Relaxed structures: GaAs/Al0.6875Ga0.3125As0.6875P0.3125 on GaAs(001)

Each layer is strained to the substrate's lattice, and an alloy is one quasirandom cell.

A superlattice of the two layers (Al18As40Ga30P8), relaxed in r2SCAN:
96
Lattice="7.9917 0 0 0 7.9917 0 0 0 33.5778" pbc="T T T"
Ga 3.997 4.038 0.696
Ga 7.991 4.043 0.702
Ga 0.009 7.944 0.693
Ga 3.986 7.949 0.684
As 2 4.013 2.112
As 5.992 4.013 2.112
As 2 7.974 2.113
As 5.992 7.974 2.095
Ga 1.998 1.998 3.505
Ga 5.993 1.994 3.5
Ga 1.999 5.993 3.542
Ga 5.992 5.996 3.536
As 3.997 1.996 4.924
As 7.991 1.996 4.923
As 3.997 5.995 4.95
As 7.99 5.995 4.947
Ga 7.991 3.991 6.35
Ga 0 0.005 6.351
Ga 3.996 0.005 6.352
Ga 3.996 3.99 6.351
As 1.997 0.003 7.766
As 5.994 0.003 7.766
As 1.997 3.992 7.766
As 5.994 3.992 7.766
Ga 1.997 1.997 9.185
Ga 5.994 1.997 9.183
Ga 1.998 5.994 9.181
Ga 5.994 5.993 9.179
As 3.997 1.997 10.595
As 7.99 1.997 10.597
As 3.997 5.994 10.596
As 7.99 5.994 10.596
Ga 3.999 0.002 12.013
Ga 7.988 0.001 12.013
Ga 0 3.995 12.009
Ga 3.996 3.994 12.008
As 1.997 0.005 13.419
As 5.993 0.003 13.438
As 1.999 3.991 13.422
As 5.993 3.992 13.422
Ga 1.997 1.995 14.844
Ga 2 5.997 14.823
Ga 5.992 5.985 14.84
Ga 5.994 2.005 14.856
As 0.008 5.986 16.247
As 3.988 5.984 16.247
As 0.006 2.006 16.273
As 3.989 2.01 16.269
Al 0.044 4.008 17.687
Al 3.951 4.008 17.691
Ga 3.997 7.983 17.654
Al 7.99 7.98 17.656
P 1.998 4.015 19.06
As 5.993 4.016 19.055
As 1.997 7.977 19.065
As 5.993 7.975 19.083
Al 2.002 2.044 20.398
Al 5.989 2.014 20.448
Al 2.001 5.952 20.465
Al 5.99 5.978 20.516
As 0.017 2.013 21.823
As 3.979 2.011 21.84
P 0.017 5.978 21.813
P 3.978 5.977 21.819
Al 0.044 4.044 23.204
Ga 3.949 4.051 23.226
Al 0.009 7.943 23.16
Al 3.987 7.934 23.179
P 1.987 4.02 24.582
As 6.003 4.013 24.579
As 1.99 7.971 24.58
As 6.002 7.969 24.579
Ga 1.996 2.043 25.925
Al 5.997 2.002 25.968
Ga 1.959 5.952 25.977
Ga 6.038 5.983 26.022
As 0.014 2.016 27.368
As 3.983 2.02 27.365
P 0.019 5.976 27.365
As 3.982 5.974 27.366
Al 0.017 7.941 28.705
Ga 3.982 7.984 28.746
Al 0.044 4.047 28.76
Al 3.95 4.005 28.808
As 6.005 4.023 30.148
As 6.008 7.966 30.131
P 1.986 4.025 30.156
As 1.985 7.968 30.157
Al 1.988 2.043 31.476
Al 6.004 1.996 31.505
Al 1.998 5.954 31.572
Al 5.993 5.995 31.599
As 0.007 2.002 32.907
As 3.989 2.004 32.886
P 0.006 5.989 32.904
P 3.989 5.987 32.903
